Relaxed crystal structures

Cs4ZnP2 (R-3m), relaxed in r2SCAN+U:
{"group": "R-3m", "cell": {"a": 6.175, "c": 27.467}, "sites": [["Cs", "6c", 0, 0, 0.2087], ["Cs", "6c", 0, 0, 0.3759], ["Zn", "3a", 0, 0, 0], ["P", "6c", 0, 0, 0.08]]}

Sr4SnN4 (P-1), relaxed in r2SCAN+U:
{"group": "P-1", "cell": {"a": 6.413, "b": 6.499, "c": 9.521, "alpha": 71.56, "beta": 79.43, "gamma": 67.96}, "sites": [["Sr", "2i", 0.225, 0.4287, 0.327], ["Sr", "2i", 0.2293, 0.9573, 0.1092], ["Sr", "2i", 0.2614, 0.7726, 0.5215], ["Sr", "2i", 0.273, 0.5091, 0.932], ["Sn", "2i", 0.2843, 0.1512, 0.7439], ["N", "2i", 0.0212, 0.2983, 0.8927], ["N", "2i", 0.1005, 0.1709, 0.5759], ["N", "2i", 0.4844, 0.3678, 0.6936], ["N", "2i", 0.4924, 0.8213, 0.8638]]}

Sr3Ga2P4 (C2/c), relaxed in r2SCAN+U:
{"group": "C2/c", "cell": {"a": 13.201, "b": 10.219, "c": 6.661, "beta": 90.41}, "sites": [["Sr", "4e", 0, 0.1003, 0.25], ["Sr", "8f", 0.1235, 0.3712, 0.5393], ["Ga", "8f", 0.2037, 0.1205, 0.9174], ["P", "8f", 0.1194, 0.3231, 0.0224], ["P", "8f", 0.1581, 0.0817, 0.5757]]}

SrSCl (Immm), relaxed in r2SCAN+U:
{"group": "Immm", "cell": {"a": 4.23, "b": 5.608, "c": 14.013}, "sites": [["Sr", "4i", 0, 0, 0.362], ["S", "4g", 0, 0.3094, 0], ["Cl", "4j", 0.5, 0, 0.2153]]}

SrSCl (C2/m), relaxed in r2SCAN+U:
{"group": "C2/m", "cell": {"a": 9.705, "b": 4.191, "c": 8.322, "beta": 106.76}, "sites": [["Sr", "4i", 0.6018, 0, 0.2465], ["S", "4i", 0.9068, 0, 0.0424], ["Cl", "4i", 0.3264, 0, 0.3773]]}

SrSCl (C2/m), relaxed in r2SCAN+U:
{"group": "C2/m", "cell": {"a": 12.952, "b": 4.143, "c": 8.02, "beta": 118.18}, "sites": [["Sr", "4i", 0.5916, 0, 0.2761], ["S", "4i", 0.0797, 0, -0.0094], ["Cl", "4i", 0.8469, 0, 0.4387]]}

SrSCl (C2/m), relaxed in r2SCAN+U:
{"group": "C2/m", "cell": {"a": 8.87, "b": 4.12, "c": 14.723, "beta": 83.15}, "sites": [["Sr", "4i", 0.4251, 0, 0.135], ["S", "4i", 0.1137, 0, 0.0145], ["Cl", "4i", 0.7221, 0, 0.2239]]}

GaNbI8 (Cmcm), relaxed in r2SCAN+U:
{"group": "Cmcm", "cell": {"a": 9.356, "b": 19.791, "c": 9.454}, "sites": [["Ga", "4c", 0, 0.1859, 0.25], ["Nb", "4c", 0, 0.3907, 0.25], ["I", "8f", 0, 0.1151, 0.0281], ["I", "8f", 0, 0.3686, 0.5321], ["I", "8g", 0.213, 0.2716, 0.25], ["I", "8g", 0.2169, 0.4748, 0.25]]}

GaNbI8 (C2/m), relaxed in r2SCAN+U:
{"group": "C2/m", "cell": {"a": 19.811, "b": 9.175, "c": 9.611, "beta": 92.25}, "sites": [["Ga", "4i", 0.1869, 0, 0.238], ["Nb", "4i", 0.3915, 0, 0.259], ["I", "4i", 0.1077, 0, 0.0264], ["I", "4i", 0.1255, 0, 0.4631], ["I", "4i", 0.3607, 0, 0.5307], ["I", "4i", 0.3808, 0, 0.9776], ["I", "8j", 0.2728, 0.2164, 0.2313], ["I", "8j", 0.4751, 0.2217, 0.279]]}
